Relaxed structures: P63/mmc Co(0001) on Fm-3m CdF2(111)

7 cells of Co(0001) on 3 of CdF2(111), with [5-4-10] along [1-21]; the film is strained by +0.9% and +0.9% in the plane and −1.1% along its normal. The learned potential PET-MAD placed the film on the substrate, for up to three pairs of terminations. DFT then relaxed up to 6 Å on each side of the interface, with the rest of the substrate held and the rest of the film rigid, and the same atoms of each slab alone.

The interface (Cd18Co42F36), relaxed in r2SCAN+rVV10:
96
Lattice="0 6.5872 0 -5.7047 -3.2936 0 0 0 43.2" pbc="T T F"
F -5.703 -3.29 7.129
F -3.802 0.004 7.129
F -1.9 3.297 7.129
Cd -3.8 -2.193 7.907
Cd -5.701 1.1 7.907
Cd -1.898 1.1 7.907
F -5.703 -1.096 8.703
F -1.899 -1.096 8.703
F -3.801 2.197 8.703
F -3.802 -2.195 10.246
F -5.704 1.099 10.246
F -1.901 1.099 10.246
Cd -5.704 -1.098 11.009
Cd -1.901 -1.098 11.009
Cd -3.803 2.196 11.009
F -3.804 0 11.792
F 0 0 11.792
F -1.902 3.293 11.792
F -1.902 -1.098 13.331
F -3.803 2.196 13.331
F 0 2.196 13.331
Cd -3.803 0 14.107
Cd 0 0 14.107
Cd -1.902 3.294 14.107
F -3.803 -2.196 14.883
F -1.902 1.098 14.883
F 0 4.391 14.883
F -3.803 0 16.436
F 0 0 16.436
F -1.902 3.294 16.436
Cd -3.803 -2.196 17.212
Cd -1.902 1.098 17.212
Cd 0 4.391 17.212
F -1.902 -1.098 17.989
F -3.803 2.196 17.989
F 0 2.196 17.989
F -1.889 1.106 19.525
F -3.803 4.375 19.524
F -0.014 4.398 19.524
Cd -5.68 -1.089 20.29
Cd -1.922 -1.082 20.29
Cd -3.808 2.169 20.29
F -1.903 3.293 21.043
F -3.803 0 21.065
F 0 0 21.061
F -5.64 -1.075 22.602
F -1.956 -1.053 22.603
F -3.817 2.126 22.603
Cd -0.001 -0.001 23.321
Cd -1.903 3.293 23.282
Cd -3.804 -0.001 23.53
F -1.791 1.193 24.128
F -3.779 4.247 24.129
F -0.139 4.44 24.13
Co -1.614 1.852 26.172
Co -3.293 3.761 26.173
Co -0.802 4.261 26.173
Co -4.878 -0.941 26.269
Co -2.455 -0.463 26.268
Co -4.081 1.397 26.267
Co -0.002 6.585 26.346
Co -3.524 -1.426 28.145
Co -5.169 0.469 28.144
Co -2.706 0.947 28.144
Co -1.899 3.291 28.098
Co -0.29 1.423 28.173
Co -4.319 2.831 28.171
Co -1.086 5.616 28.173
Co -4.892 -0.945 30.197
Co -2.452 -0.466 30.196
Co -0.007 -0.002 30.201
Co -4.087 1.407 30.196
Co -1.642 1.886 30.199
Co -3.26 3.765 30.2
Co -0.825 4.226 30.199
Co -3.535 -1.414 32.153
Co -5.165 0.468 32.153
Co -2.72 0.938 32.153
Co -0.275 1.409 32.153
Co -4.35 2.821 32.153
Co -1.905 3.291 32.153
Co -1.09 5.644 32.153
Co -4.893 -0.944 34.133
Co -2.448 -0.473 34.133
Co -0.004 -0.003 34.133
Co -4.078 1.409 34.133
Co -1.633 1.879 34.133
Co -3.263 3.762 34.133
Co -0.819 4.232 34.133
Co -3.535 -1.414 36.113
Co -5.165 0.468 36.113
Co -2.72 0.938 36.113
Co -0.275 1.409 36.113
Co -4.35 2.821 36.113
Co -1.905 3.291 36.113
Co -1.09 5.644 36.113

The strained slab of P63/mmc Co(0001) alone (Co42), relaxed in r2SCAN+rVV10:
42
Lattice="0 6.5872 0 -5.7047 -3.2936 0 0 0 23.04" pbc="T T F"
Co -4.895 -0.94 6.596
Co -2.45 -0.469 6.596
Co -0.005 0.001 6.596
Co -4.08 1.413 6.596
Co -1.635 1.883 6.596
Co -3.265 3.765 6.596
Co -0.82 4.236 6.596
Co -3.532 -1.413 8.505
Co -5.162 0.469 8.505
Co -2.717 0.94 8.505
Co -0.272 1.41 8.505
Co -4.347 2.822 8.505
Co -1.902 3.292 8.505
Co -1.087 5.645 8.505
Co -4.896 -0.941 10.555
Co -2.451 -0.47 10.555
Co -0.006 0 10.555
Co -4.081 1.412 10.555
Co -1.636 1.882 10.555
Co -3.266 3.765 10.555
Co -0.821 4.235 10.555
Co -3.533 -1.414 12.51
Co -5.163 0.468 12.51
Co -2.719 0.938 12.51
Co -0.274 1.409 12.51
Co -4.348 2.821 12.51
Co -1.904 3.291 12.51
Co -1.089 5.644 12.51
Co -4.892 -0.944 14.491
Co -2.447 -0.473 14.491
Co -4.077 1.409 14.491
Co -1.632 1.879 14.491
Co -3.262 3.762 14.491
Co -0.817 4.232 14.491
Co -0.002 6.585 14.491
Co -3.533 -1.414 16.471
Co -5.163 0.468 16.471
Co -2.719 0.938 16.471
Co -0.274 1.409 16.471
Co -4.348 2.821 16.471
Co -1.904 3.291 16.471
Co -1.089 5.644 16.471
